Relaxed structures from a DFT study of Mg on Si's site at the 90° Shockley partial in Si (Fd-3m)

They can include metastable forms and reference structures, such as a clean host or a free molecule. Learned potentials proposed many of the starting structures, and made any amorphous part.

The defect in the dipole's cell (MgSi575, charge +1, net moment 1 μB), relaxed in r2SCAN:
576
Lattice="18.8602 -18.9094 0.0129 21.0645 18.9094 -0.0214 0 0 15.3992" pbc="T T T"
Si 19.64 -16.148 0.014
Si 21.828 -15.346 0.017
Si 15.066 -13.002 0.014
Si 21.738 -12.988 0.013
Si 17.289 -12.205 0.015
Si 23.923 -12.158 0.012
Si 10.548 -9.868 0.016
Si 17.26 -9.84 0.013
Si 23.9 -9.815 0.01
Si 19.486 -9.054 0.012
Si 19.517 -6.694 0.014
Si 26.132 -6.691 0.005
Si 8.262 -5.884 0.008
Si 15.07 -5.898 0.006
Si 21.744 -5.903 0.012
Si 28.346 -5.924 0.029
Si 28.398 -3.577 0.048
Si 15.168 -3.531 0.006
Si 21.851 -3.546 0.015
Si 3.683 -2.756 0.015
Si 17.443 -2.759 0.008
Si 24.084 -2.754 0.011
Si 17.739 -0.409 0.015
Si 24.363 -0.403 0.001
Si 1.084 0.398 0.02
Si 19.978 0.396 0.001
Si 20.259 2.746 0.01
Si 26.985 2.721 0.004
Si 34.006 2.693 0.01
Si 7.339 2.793 0
Si 13.743 2.895 0.016
Si 22.508 3.543 0.012
Si 36.217 3.541 0.003
Si 15.953 3.602 0.007
Si 29.353 5.831 0.026
Si 16.018 5.937 0.006
Si 22.618 5.902 0.007
Si 31.603 6.638 0.001
Si 18.228 6.707 0.003
Si 24.861 6.679 0.012
Si 24.894 9.046 0.004
Si 18.253 9.053 0
Si 13.851 9.822 0.013
Si 20.46 9.847 -0.004
Si 27.13 9.826 0.011
Si 13.832 12.16 0.042
Si 20.427 12.203 -0.01
Si 27.106 12.203 -0.002
Si 22.635 12.994 -0.009
Si 22.54 15.353 -0.014
Si 18.114 16.13 -0.019
Si 30.606 -2.827 0.143
Si 3.349 -0.397 0.075
Si 7.628 0.429 0.07
Si 29.302 3.432 0.062
Si 13.346 0.612 0.264
Si 31.17 -0.617 0.825
Si 11.132 0.617 1.255
Si 33.388 -0.618 1.714
Si 11.72 -3.425 1.806
Si 10.576 2.869 1.76
Si 16.324 -16.148 1.935
Si 18.525 -15.346 1.94
Si 18.421 -12.989 1.936
Si 25.023 -12.958 1.922
Si 13.894 -12.258 1.937
Si 20.629 -12.198 1.936
Si 13.892 -9.864 1.93
Si 20.596 -9.842 1.934
Si 27.187 -9.819 1.907
Si 16.131 -9.064 1.939
Si 29.406 -9.097 1.925
Si 9.431 -9.041 1.942
Si 22.804 -9.042 1.936
Si 29.403 -6.777 1.933
Si 16.165 -6.688 1.942
Si 22.832 -6.693 1.936
Si 9.436 -6.636 1.929
Si 18.412 -5.91 1.94
Si 25.047 -5.91 1.93
Si 11.688 -5.825 1.869
Si 25.133 -3.558 1.938
Si 4.837 -3.535 1.944
Si 18.516 -3.546 1.945
Si 33.769 -2.914 1.932
Si 20.765 -2.754 1.939
Si 14.057 -2.702 1.91
Si 21.01 -0.4 1.941
Si 27.572 -0.427 1.937
Si 23.263 0.4 1.916
Si 37.706 0.401 1.89
Si 23.603 2.746 1.937
Si 4.074 2.761 1.931
Si 16.967 2.751 1.936
Si 32.727 3.378 1.928
Si 19.192 3.543 1.936
Si 25.891 3.512 1.949
Si 6.226 3.609 1.904
Si 12.711 3.73 1.92
Si 32.718 5.796 1.921
Si 19.299 5.898 1.929
Si 25.979 5.883 1.938
Si 12.734 6.038 1.928
Si 14.951 6.734 1.929
Si 21.522 6.696 1.93
Si 8.341 6.768 1.863
Si 28.266 9.033 1.938
Si 14.958 9.062 1.934
Si 21.559 9.056 1.924
Si 17.159 9.841 1.924
Si 23.782 9.846 1.925
Si 17.127 12.183 1.92
Si 23.759 12.211 1.92
Si 19.317 12.985 1.916
Si 25.982 13.008 1.922
Si 19.22 15.336 1.907
Si 21.404 16.143 1.908
Si 21.08 18.5 1.909
Si 31.598 -6.018 2.004
Si 27.347 -2.786 1.967
Si 7.06 -2.706 1.954
Si 14.527 -0.373 2.01
Si 4.478 0.415 1.997
Si 16.746 0.397 1.963
Si 30.373 2.648 2.036
Si 28.244 6.635 1.964
Si 31.588 -3.692 2.064
Si 6.791 -0.339 2.105
Si 29.761 0.353 2.37
Si 11.233 -0.341 3.463
Si 34.322 0.348 3.679
Si 9.466 3.683 3.696
Si 26.088 -9.07 3.839
Si 12.777 -9.032 3.846
Si 12.793 -6.632 3.825
Si 10.66 -2.648 3.754
Si 36.608 -0.417 3.782
Si 1.098 0.404 3.836
Si 26.5 0.371 3.832
Si 33.996 2.706 3.822
Si 13.684 2.784 3.828
Si 36.217 3.535 3.831
Si 9.449 6.007 3.764
Si 18.244 9.032 3.845
Si 20.451 9.835 3.849
Si 20.422 12.191 3.841
Si 27.148 12.256 3.845
Si 22.627 12.985 3.842
Si 22.526 15.342 3.834
Si 18.125 16.141 3.831
Si 19.647 -16.146 3.865
Si 21.833 -15.342 3.868
Si 15.067 -13.008 3.856
Si 21.732 -12.992 3.861
Si 17.29 -12.212 3.86
Si 23.925 -12.194 3.857
Si 10.548 -9.87 3.862
Si 23.889 -9.851 3.856
Si 17.263 -9.847 3.859
Si 19.488 -9.06 3.859
Si 19.52 -6.701 3.859
Si 26.091 -6.743 3.852
Si 28.306 -6.042 3.852
Si 15.054 -5.871 3.865
Si 21.744 -5.905 3.86
Si 8.324 -5.803 3.863
Si 28.328 -3.734 3.865
Si 21.845 -3.55 3.86
Si 34.839 -3.627 3.875
Si 15.126 -3.494 3.872
Si 8.312 -3.387 3.853
Si 3.661 -2.766 3.859
Si 24.069 -2.759 3.859
Si 17.419 -2.745 3.872
Si 3.332 -0.406 3.864
Si 17.707 -0.394 3.933
Si 24.281 -0.404 3.852
Si 13.43 0.425 3.904
Si 19.969 0.399 3.894
Si 20.263 2.749 3.864
Si 26.979 2.702 3.895
Si 7.292 2.893 3.856
Si 15.903 3.547 3.856
Si 22.511 3.547 3.86
Si 29.353 5.829 3.916
Si 15.997 5.897 3.852
Si 22.624 5.909 3.855
Si 31.607 6.635 3.853
Si 18.211 6.683 3.852
Si 24.868 6.695 3.856
Si 11.642 6.77 3.85
Si 11.641 9.089 3.855
Si 24.908 9.068 3.85
Si 13.861 9.806 3.865
Si 27.149 9.865 3.854
Si 13.853 12.128 3.887
Si 16.033 12.942 3.855
Si 30.464 -2.875 3.995
Si 29.316 3.431 3.98
Si 7.7 0.603 4.122
Si 29.887 -0.633 4.535
Si 9.904 0.607 5.124
Si 27.689 -0.619 5.57
Si 10.444 2.851 5.628
Si 11.71 -3.434 5.74
Si 33.456 -0.435 5.677
Si 37.718 0.399 5.705
Si 8.355 6.747 5.714
Si 21.115 18.51 5.743
Si 16.304 -16.154 5.782
Si 18.511 -15.355 5.789
Si 18.413 -12.997 5.788
Si 25.02 -12.944 5.796
Si 13.943 -12.205 5.781
Si 20.622 -12.208 5.788
Si 20.586 -9.852 5.787
Si 13.916 -9.83 5.77
Si 27.193 -9.829 5.759
Si 22.794 -9.061 5.781
Si 29.4 -9.069 5.789
Si 9.43 -9.046 5.787
Si 16.151 -9.048 5.782
Si 16.181 -6.68 5.78
Si 22.815 -6.715 5.785
Si 29.4 -6.747 5.795
Si 9.435 -6.645 5.784
Si 31.611 -6.02 5.814
Si 18.425 -5.906 5.784
Si 25.025 -5.946 5.778
Si 11.682 -5.832 5.763
Si 31.593 -3.699 5.849
Si 25.085 -3.611 5.786
Si 4.82 -3.55 5.779
Si 18.531 -3.548 5.785
Si 27.294 -2.903 5.772
Si 20.779 -2.752 5.787
Si 33.717 -2.802 5.764
Si 7.029 -2.708 5.77
Si 14.018 -2.696 5.821
Si 21.052 -0.402 5.802
Si 4.311 0.407 5.82
Si 23.286 0.407 5.792
Si 16.952 2.748 5.789
Si 4.076 2.772 5.782
Si 23.594 2.755 5.79
Si 19.186 3.538 5.786
Si 25.867 3.532 5.795
Si 32.864 3.509 5.778
Si 6.233 3.629 5.8
Si 12.656 3.583 5.755
Si 12.702 5.929 5.762
Si 19.295 5.897 5.78
Si 25.969 5.899 5.786
Si 32.787 5.883 5.771
Si 14.92 6.679 5.776
Si 21.522 6.689 5.781
Si 28.223 6.674 5.806
Si 14.949 9.014 5.779
Si 21.557 9.049 5.775
Si 28.257 9.058 5.785
Si 17.153 9.806 5.771
Si 23.781 9.838 5.777
Si 17.136 12.146 5.763
Si 23.753 12.202 5.768
Si 19.318 12.983 5.764
Si 25.974 12.995 5.769
Si 19.232 15.34 5.755
Si 21.417 16.147 5.761
Si 6.522 -0.374 5.882
Si 16.583 0.406 5.858
Si 30.64 2.681 5.873
Si 14.261 -0.334 5.952
Si 31.278 0.373 6.079
Si 9.811 -0.373 7.31
Si 10.41 -2.681 7.597
Si 26.751 0.337 7.568
Si 34.524 0.366 7.588
Si 9.462 3.676 7.587
Si 9.439 5.999 7.641
Si 19.638 -16.149 7.718
Si 21.827 -15.348 7.719
Si 15.072 -12.996 7.712
Si 21.736 -12.99 7.714
Si 17.293 -12.202 7.715
Si 23.921 -12.161 7.712
Si 10.551 -9.861 7.714
Si 17.263 -9.836 7.713
Si 23.897 -9.819 7.709
Si 12.787 -9.051 7.696
Si 19.488 -9.052 7.712
Si 26.105 -9.039 7.684
Si 12.816 -6.665 7.675
Si 19.52 -6.691 7.714
Si 26.127 -6.7 7.7
Si 8.262 -5.884 7.709
Si 15.072 -5.895 7.707
Si 21.747 -5.901 7.712
Si 28.34 -5.939 7.715
Si 28.388 -3.596 7.722
Si 34.83 -3.64 7.659
Si 8.186 -3.509 7.698
Si 15.17 -3.529 7.708
Si 21.853 -3.542 7.716
Si 3.684 -2.756 7.719
Si 17.444 -2.756 7.712
Si 24.086 -2.751 7.708
Si 17.742 -0.407 7.723
Si 24.438 -0.408 7.655
Si 36.732 -0.414 7.653
Si 1.081 0.397 7.733
Si 19.984 0.396 7.715
Si 20.26 2.746 7.714
Si 27.024 2.697 7.677
Si 34.022 2.703 7.702
Si 7.337 2.792 7.701
Si 13.742 2.895 7.717
Si 29.333 3.445 7.724
Si 22.51 3.542 7.718
Si 36.229 3.548 7.699
Si 15.951 3.603 7.71
Si 29.362 5.841 7.71
Si 16.017 5.938 7.708
Si 22.618 5.901 7.71
Si 31.611 6.647 7.693
Si 11.643 6.741 7.683
Si 18.227 6.707 7.706
Si 24.862 6.678 7.715
Si 24.894 9.046 7.706
Si 11.643 9.066 7.688
Si 18.252 9.053 7.703
Si 13.862 9.79 7.701
Si 20.459 9.848 7.699
Si 27.129 9.829 7.714
Si 13.853 12.113 7.706
Si 20.427 12.204 7.693
Si 27.105 12.206 7.7
Si 16.035 12.932 7.672
Si 22.635 12.996 7.695
Si 22.54 15.355 7.691
Si 18.122 16.131 7.673
Si 30.607 -2.884 7.795
Si 3.346 -0.398 7.783
Si 7.626 0.428 7.77
Si 13.344 0.613 7.966
Si 31.172 -0.637 8.209
Si 11.13 0.618 8.956
Si 33.33 -0.618 9.331
Si 11.72 -3.425 9.507
Si 10.575 2.87 9.461
Si 16.318 -16.149 9.641
Si 18.521 -15.346 9.644
Si 18.42 -12.989 9.638
Si 25.022 -12.956 9.623
Si 13.898 -12.253 9.635
Si 20.629 -12.197 9.637
Si 13.894 -9.861 9.629
Si 20.598 -9.841 9.634
Si 27.186 -9.816 9.606
Si 16.134 -9.062 9.639
Si 29.402 -9.09 9.627
Si 9.432 -9.043 9.641
Si 22.807 -9.04 9.635
Si 29.399 -6.763 9.633
Si 16.169 -6.685 9.643
Si 22.837 -6.689 9.635
Si 9.437 -6.638 9.629
Si 18.416 -5.907 9.641
Si 25.052 -5.904 9.625
Si 11.688 -5.825 9.569
Si 25.147 -3.551 9.632
Si 4.836 -3.535 9.648
Si 18.523 -3.543 9.647
Si 33.776 -2.902 9.597
Si 20.777 -2.752 9.641
Si 27.364 -2.775 9.643
Si 14.057 -2.702 9.611
Si 21.06 -0.401 9.635
Si 27.637 -0.42 9.597
Si 23.341 0.387 9.598
Si 37.69 0.398 9.618
Si 23.625 2.738 9.63
Si 4.074 2.762 9.633
Si 16.966 2.754 9.639
Si 32.74 3.392 9.613
Si 19.192 3.544 9.638
Si 25.918 3.488 9.629
Si 6.226 3.61 9.605
Si 12.71 3.731 9.622
Si 32.723 5.807 9.614
Si 19.299 5.899 9.631
Si 25.99 5.866 9.628
Si 12.734 6.04 9.63
Si 14.951 6.735 9.634
Si 21.522 6.697 9.632
Si 8.342 6.768 9.562
Si 28.269 9.027 9.636
Si 14.957 9.063 9.639
Si 21.558 9.056 9.626
Si 17.157 9.844 9.625
Si 23.782 9.846 9.627
Si 17.122 12.188 9.618
Si 23.759 12.211 9.622
Si 19.314 12.988 9.617
Si 25.982 13.008 9.626
Si 19.214 15.339 9.607
Si 21.399 16.144 9.613
Si 21.07 18.502 9.628
Si 31.622 -6.092 9.66
Si 31.635 -3.783 9.671
Si 7.06 -2.706 9.656
Si 14.526 -0.372 9.712
Si 4.478 0.415 9.7
Si 16.744 0.4 9.667
Si 30.402 2.66 9.691
Si 28.252 6.625 9.656
Si 6.791 -0.339 9.807
Si 29.852 0.35 9.765
Si 11.232 -0.341 11.163
Si 34.193 0.322 11.377
Si 9.467 3.686 11.397
Si 26.1 -9.053 11.539
Si 12.777 -9.034 11.546
Si 12.793 -6.633 11.525
Si 10.659 -2.649 11.454
Si 36.531 -0.423 11.487
Si 1.098 0.406 11.544
Si 33.967 2.696 11.523
Si 13.684 2.784 11.528
Si 36.198 3.524 11.534
Si 9.449 6.012 11.465
Si 31.608 6.631 11.55
Si 24.876 6.684 11.547
Si 18.241 9.036 11.546
Si 24.912 9.06 11.546
Si 20.448 9.837 11.55
Si 20.417 12.193 11.543
Si 27.15 12.25 11.545
Si 22.624 12.985 11.543
Si 22.521 15.342 11.537
Si 18.108 16.145 11.529
Si 19.646 -16.143 11.568
Si 21.834 -15.338 11.569
Si 15.057 -13.017 11.557
Si 21.736 -12.986 11.562
Si 17.283 -12.217 11.561
Si 23.93 -12.185 11.557
Si 10.549 -9.873 11.562
Si 17.261 -9.851 11.559
Si 23.896 -9.838 11.556
Si 19.487 -9.061 11.559
Si 19.524 -6.7 11.559
Si 26.105 -6.717 11.552
Si 28.32 -5.989 11.556
Si 15.055 -5.871 11.565
Si 21.75 -5.903 11.56
Si 8.325 -5.805 11.563
Si 28.371 -3.651 11.566
Si 34.817 -3.615 11.565
Si 15.128 -3.494 11.572
Si 21.861 -3.548 11.561
Si 8.312 -3.389 11.553
Si 30.584 -3.017 11.572
Si 3.658 -2.766 11.562
Si 24.094 -2.757 11.561
Si 17.422 -2.745 11.571
Si 3.331 -0.406 11.569
Si 17.72 -0.395 11.626
Si 24.354 -0.408 11.554
Si 13.428 0.426 11.603
Si 19.991 0.395 11.58
Si 26.607 0.358 11.556
Si 20.272 2.747 11.559
Si 26.997 2.699 11.59
Si 7.294 2.896 11.556
Si 22.523 3.54 11.551
Si 15.902 3.551 11.559
Si 29.362 5.811 11.608
Si 15.995 5.903 11.557
Si 22.629 5.904 11.55
Si 18.21 6.686 11.553
Si 11.642 6.775 11.551
Si 11.638 9.099 11.556
Si 13.859 9.814 11.572
Si 27.152 9.857 11.553
Si 13.844 12.141 11.594
Si 16.025 12.952 11.553
Si 29.329 3.402 11.656
Si 7.703 0.605 11.821
Mg 29.912 -0.572 12.163
Si 9.906 0.609 12.824
Si 10.446 2.853 13.328
Si 11.71 -3.436 13.439
Si 33.307 -0.462 13.403
Si 37.681 0.391 13.396
Si 8.357 6.754 13.414
Si 21.093 18.509 13.438
Si 16.292 -16.159 13.483
Si 18.502 -15.358 13.489
Si 18.41 -12.999 13.488
Si 25.023 -12.939 13.496
Si 13.933 -12.217 13.483
Si 20.62 -12.208 13.488
Si 20.588 -9.851 13.487
Si 13.91 -9.837 13.47
Si 27.195 -9.819 13.46
Si 9.43 -9.051 13.488
Si 16.147 -9.053 13.482
Si 22.797 -9.056 13.482
Si 29.4 -9.054 13.488
Si 16.179 -6.684 13.479
Si 22.821 -6.709 13.486
Si 29.396 -6.723 13.498
Si 9.435 -6.648 13.484
Si 31.602 -5.994 13.528
Si 18.424 -5.909 13.483
Si 25.033 -5.932 13.482
Si 11.681 -5.834 13.463
Si 4.821 -3.551 13.477
Si 25.116 -3.596 13.49
Si 18.533 -3.549 13.482
Si 20.785 -2.753 13.484
Si 27.328 -2.838 13.5
Si 33.719 -2.804 13.48
Si 7.03 -2.708 13.469
Si 14.018 -2.697 13.519
Si 27.621 -0.534 13.484
Si 21.065 -0.403 13.492
Si 4.319 0.41 13.517
Si 16.586 0.405 13.549
Si 23.305 0.403 13.479
Si 16.954 2.747 13.485
Si 4.079 2.775 13.481
Si 23.598 2.753 13.486
Si 19.189 3.537 13.48
Si 25.87 3.53 13.488
Si 32.845 3.49 13.486
Si 6.237 3.634 13.499
Si 12.658 3.586 13.454
Si 12.703 5.932 13.461
Si 19.297 5.896 13.477
Si 25.971 5.895 13.483
Si 32.772 5.872 13.474
Si 14.917 6.692 13.481
Si 21.524 6.687 13.476
Si 28.229 6.655 13.504
Si 14.941 9.032 13.491
Si 21.558 9.048 13.472
Si 28.26 9.044 13.484
Si 17.149 9.813 13.472
Si 23.783 9.833 13.472
Si 17.126 12.154 13.464
Si 23.754 12.199 13.465
Si 19.31 12.985 13.464
Si 25.975 12.993 13.467
Si 19.217 15.342 13.455
Si 21.405 16.147 13.46
Si 31.584 -3.651 13.569
Si 6.527 -0.373 13.58
Si 14.263 -0.335 13.648
Si 30.601 2.679 13.601
Si 31.197 0.425 14.14
Si 9.812 -0.373 15.009
Si 10.41 -2.681 15.296
Si 36.698 -0.421 15.344
Si 34.467 0.352 15.281
Si 9.464 3.678 15.286
Si 9.441 6.002 15.34
Si 12.783 -9.056 15.397
Si 26.108 -9.032 15.387
Si 12.814 -6.669 15.374
Si 34.82 -3.642 15.382
Si 8.187 -3.51 15.396
Si 26.628 0.38 15.375
Si 11.645 6.744 15.379
Si 11.643 9.07 15.385
Si 16.029 12.934 15.381
